FrPtH (Cmcm)

FrPtH was built from FrPdH (Cmcm; itself a constructed crystal) by replacing Pd by Pt.

The geometry is from r2SCAN (our DFT code, 500 eV cutoff) under symmetry constraints. Values from the hybrid HSE06 (our DFT code), PBEsol (our DFT code) and the machine-learned potential PET-MAD-S 1.6 follow a separate relaxation.

Computing times, on virtual CPUs of a shared Intel Xeon server
Method | k-points | One run
r2SCAN (our DFT code) | 7×7×7 | 2.3 min on 1 CPU
r2SCAN (VASP) | 7×7×7 | not given
PBEsol (our DFT code) | 7×7×7 | 1.7 min on 1 CPU
r2SCAN+rVV10 (our DFT code) | 7×7×7 | 2.1 min on 2 CPUs
B1WC (VASP) | 3×3×3 | not given
HSE06 (our DFT code) | 7×7×7 | 1.7 min on 8 CPUs
PET-MAD-S 1.6 | n/a | under 1 s on 1 CPU
One run is the wall time to compute the 6-atom cell from scratch, at fixed geometry with those k-points, plus any analysis of its bands, orbitals and charges, which differs between methods. Semilocal runs correct the energies, forces and stresses of B1WC (VASP) for a coarse k-mesh, and a single run's time leaves them out.

Spin-orbit coupling is left out of the properties listed below, though the crystal holds Pt.

{"space_group": "Cmcm (No. 63)", "abc_angstrom": [6.228, 9.717, 5.421], "angles": [90, 90, 90], "sites": [["H", "4c", 0, 0.1086, 0.25], ["Pt", "4a", 0, 0, 0], ["Fr", "4c", 0, 0.6674, 0.25]]}

Property | Method and value
Band gap (eV) | r2SCAN gives 0.69, HSE06 gives 1.36, PBEsol gives 0.43
Formation energy (eV/atom) | r2SCAN gives −0.313, HSE06 gives −0.325, PBEsol gives −0.214
Volume per atom (Å³) | r2SCAN gives 27.34, HSE06 gives 27.87, PBEsol gives 25.90, PET-MAD-S 1.6 gives 27.44
Bulk modulus (GPa) | HSE06 gives 21, PBEsol gives 26
Harmonic-mean electron mass (m_e) | r2SCAN gives 0.415, HSE06 gives 0.453, PBEsol gives 0.316
Shear modulus (GPa) | HSE06 gives 7, PBEsol gives 8
Debye temperature from elasticity (K) | HSE06 gives 104, PBEsol gives 110
Highest TO phonon at Γ (cm⁻¹) | r2SCAN gives 1634, HSE06 gives 1725, PBEsol gives 1615, PET-MAD-S 1.6 gives 1647

In r2SCAN the gap is direct; the valence edge is mainly Pt d.

At 0 K, r2SCAN finds no imaginary vibration at the zone centre, though PET-MAD-S 1.6 finds almost no stiffness against one strain.